Relaxed surfaces of Hf6N5 (C2/m)

Miller indices refer to the conventional cell with roughly a = 5.6 Å, b = 9.6 Å, c = 5.5 Å, beta = 109.7°. A slab's termination, or an adsorbate's site, needn't be the most stable one. Unless it was free, the lattice is the bulk crystal's, which may come from another functional.

A (021) slab (18 Hf and 15 N atoms), relaxed in r2SCAN:
33
Lattice="5.5465 0 0 0.9081 7.0843 0 0 0 24.96" pbc="T T F"
Hf 2.61 2.413 7.643
N 1.706 0.534 7.804
Hf 1.858 5.633 8.184
N 0.946 3.499 8.329
Hf 5.492 1.455 8.63
N 5.587 6.449 8.941
Hf 4.709 4.401 9.18
N 3.656 2.412 9.527
Hf 2.868 0.312 9.772
N 2.763 5.381 10.104
Hf 1.865 3.385 10.433
Hf 0.908 6.354 11.066
N 5.526 4.341 11.281
Hf 4.573 2.293 11.597
N 3.707 0.245 11.88
Hf 3.668 5.327 12.121
N 2.773 3.245 12.48
Hf 1.878 1.163 12.839
N 1.839 6.245 13.08
Hf 0.973 4.197 13.363
N 5.567 2.149 13.679
Hf 4.638 0.136 13.894
Hf 3.682 3.105 14.527
N 2.784 1.109 14.856
Hf 2.679 6.178 15.187
N 1.89 4.078 15.433
Hf 0.838 2.089 15.78
N 5.506 0.041 16.019
Hf 5.601 5.034 16.33
N 4.6 2.99 16.63
Hf 3.688 0.857 16.776
N 3.841 5.955 17.155
Hf 2.937 4.077 17.317

A (021) slab with H added as an adsorbate (1 H, 18 Hf and 15 N atoms), relaxed in r2SCAN with the first 22 atoms held:
34
Lattice="5.5465 0 0 0.9081 7.0843 0 0 0 24.96" pbc="T T F"
Hf 2.61 2.413 6.393
N 1.706 0.534 6.554
Hf 1.858 5.633 6.934
N 0.946 3.499 7.079
Hf 5.492 1.455 7.38
N 5.587 6.449 7.691
Hf 4.709 4.401 7.93
N 3.656 2.412 8.277
Hf 2.868 0.312 8.522
N 2.763 5.381 8.854
Hf 1.865 3.385 9.183
Hf 0.908 6.354 9.816
N 5.526 4.341 10.031
Hf 4.573 2.293 10.347
N 3.707 0.245 10.63
Hf 3.668 5.327 10.871
N 2.773 3.245 11.23
Hf 1.878 1.163 11.589
N 1.839 6.245 11.83
Hf 0.973 4.197 12.113
N 5.567 2.149 12.429
Hf 4.638 0.136 12.644
Hf 3.686 3.103 13.275
N 2.785 1.101 13.602
Hf 2.667 6.173 13.923
N 1.877 4.068 14.198
Hf 0.84 2.058 14.51
N 5.495 0.034 14.758
Hf 5.6 5.021 15.084
N 4.627 2.955 15.406
Hf 3.677 0.864 15.521
N 3.817 5.951 15.856
Hf 2.92 4.06 16.049
H 1.131 4.733 16.729

A (021) slab with H added as an adsorbate (1 H, 18 Hf and 15 N atoms), relaxed in r2SCAN with the first 22 atoms held:
34
Lattice="5.5465 0 0 0.9081 7.0843 0 0 0 24.96" pbc="T T F"
Hf 2.61 2.413 6.393
N 1.706 0.534 6.554
Hf 1.858 5.633 6.934
N 0.946 3.499 7.079
Hf 5.492 1.455 7.38
N 5.587 6.449 7.691
Hf 4.709 4.401 7.93
N 3.656 2.412 8.277
Hf 2.868 0.312 8.522
N 2.763 5.381 8.854
Hf 1.865 3.385 9.183
Hf 0.908 6.354 9.816
N 5.526 4.341 10.031
Hf 4.573 2.293 10.347
N 3.707 0.245 10.63
Hf 3.668 5.327 10.871
N 2.773 3.245 11.23
Hf 1.878 1.163 11.589
N 1.839 6.245 11.83
Hf 0.973 4.197 12.113
N 5.567 2.149 12.429
Hf 4.638 0.136 12.644
Hf 3.692 3.116 13.279
N 2.782 1.125 13.61
Hf 2.695 6.177 13.934
N 1.89 4.068 14.19
Hf 0.85 2.099 14.489
N 5.538 0.039 14.78
Hf 5.632 5.061 15.095
N 4.615 2.994 15.399
Hf 3.73 0.869 15.498
N 3.853 5.997 15.922
Hf 2.965 4.132 16.058
H 2.144 2.103 16.219
